Relaxed surfaces of Pd2SPoSe2K4 (Pmm2)

Miller indices refer to the conventional cell with roughly a = 3.8 Å, b = 9.8 Å, c = 7.5 Å. A slab's termination, or an adsorbate's site, needn't be the most stable one. Unless it was free, the lattice is the bulk crystal's, which may come from another functional.

A (011) slab (12 K, 6 Pd, 3 Po, 3 S and 6 Se atoms), relaxed in r2SCAN+rVV10 with the first 10 atoms held:
30
Lattice="3.782 0 0 0 12.2789 0 0 0 31.2391" pbc="T T F"
K 1.891 2.554 13.714
K 0 8.771 13.973
S 1.891 11.359 14.132
Se 0 5.355 14.309
Pd 0 0.001 15.329
Pd 1.891 6.352 15.605
Po 1.891 1.168 16.847
Se 0 7.356 16.909
K 1.891 10.064 17.384
K 0 4.155 17.525
K 1.891 10.334 7.896
K 0 4.257 7.996
Se 0 0.797 8.348
S 1.891 6.726 8.271
Pd 0 7.668 9.44
Pd 1.891 1.754 9.668
Po 1.891 8.866 10.942
Se 0 2.773 10.968
K 1.891 5.475 11.398
K 0 11.86 11.558
K 1.891 7.064 19.661
K 0 1.083 19.832
S 1.891 3.751 20.181
Se 0 9.938 20.184
Pd 0 4.653 21.425
Pd 1.891 10.95 21.476
Se 0 11.9 22.813
K 1.891 2.216 23.053
Po 1.891 5.672 23.06
K 0 8.722 23.173

A (010) slab (16 K, 8 Pd, 4 Po, 4 S and 8 Se atoms), relaxed in r2SCAN+rVV10:
40
Lattice="3.782 0 0 0 14.9749 0 0 0 35.0238" pbc="T T F"
Po 1.891 9.448 7.421
Pd 0 7.648 8.011
S 1.891 6.194 8.294
K 0 4.448 9.698
K 0 11.178 9.785
K 1.891 7.838 10.848
K 1.891 0.392 10.992
Se 0 13.219 12.442
Se 0 2.439 12.545
Pd 1.891 4.083 12.634
Pd 1.891 11.564 12.61
Se 0 5.727 12.72
Se 0 9.919 12.785
K 1.891 0.234 14.516
K 1.891 7.721 14.558
K 0 11.763 15.517
K 0 4.269 15.582
S 1.891 13.457 17.442
Po 1.891 1.921 17.493
Po 1.891 9.409 17.531
Pd 0 14.972 17.462
S 1.891 5.97 17.582
Pd 0 7.484 17.562
K 0 11.756 19.442
K 0 4.276 19.506
K 1.891 0.234 20.466
K 1.891 7.722 20.508
Se 0 2.432 22.239
Se 0 13.214 22.304
Pd 1.891 4.077 22.414
Pd 1.891 11.57 22.39
Se 0 9.926 22.478
Se 0 5.731 22.582
K 1.891 7.88 24.032
K 1.891 0.35 24.176
K 0 3.691 25.239
K 0 11.935 25.325
S 1.891 13.682 26.73
Pd 0 0.161 27.013
Po 1.891 1.961 27.602

A (012) slab (12 K, 6 Pd, 3 Po, 3 S and 6 Se atoms), relaxed in r2SCAN+rVV10 with the first 12 atoms held:
30
Lattice="3.782 0 0 0 20.8543 0 0 0 27.2835" pbc="T T F"
K 0 17.877 11.924
K 1.891 6.375 12.067
Po 1.891 9.771 12.515
Pd 1.891 15.094 12.8
S 1.891 20.313 12.813
K 1.891 2.908 13.401
K 0 12.441 14.015
Pd 0 0 14.222
Se 0 15.685 14.336
Se 0 5.424 14.768
K 0 8.794 15.418
K 1.891 18.146 15.561
Se 0 2.918 7.97
K 0 6.216 8.428
S 1.891 8.572 9.317
Pd 1.891 3.458 9.489
K 1.891 11.869 9.896
K 0 0.874 10.47
Pd 0 9.088 10.723
Se 0 4.007 11.03
Se 0 14.554 11.26
Po 1.891 0.594 16.088
Pd 1.891 6.032 16.302
S 1.891 11.19 16.331
K 1.891 14.248 16.734
K 0 3.461 17.289
Pd 0 11.74 17.797
Se 0 6.575 17.855
K 1.891 9.045 18.817
Po 1.891 12.426 19.607

A (001) slab (8 K, 4 Pd, 2 Po, 2 S and 4 Se atoms), relaxed in r2SCAN+rVV10 with the first 8 atoms held:
20
Lattice="3.782 0 0 0 9.7319 0 0 0 29.9929" pbc="T T F"
Pd 0 0 12.81
K 1.891 3.009 13.088
K 1.891 6.723 13.088
Po 1.891 0 14.725
Se 0 4.866 15.267
Pd 1.891 4.866 16.902
K 0 1.954 17.084
K 0 7.778 17.084
Se 0 4.866 8.047
K 0 2.069 9.634
K 0 7.663 9.634
Pd 1.891 4.866 9.671
S 1.891 0 11.267
Se 0 4.866 11.313
Se 0 4.866 18.588
S 1.891 0 18.777
Pd 0 0 20.349
K 1.891 2.769 20.312
K 1.891 6.963 20.312
Po 1.891 0 22.29
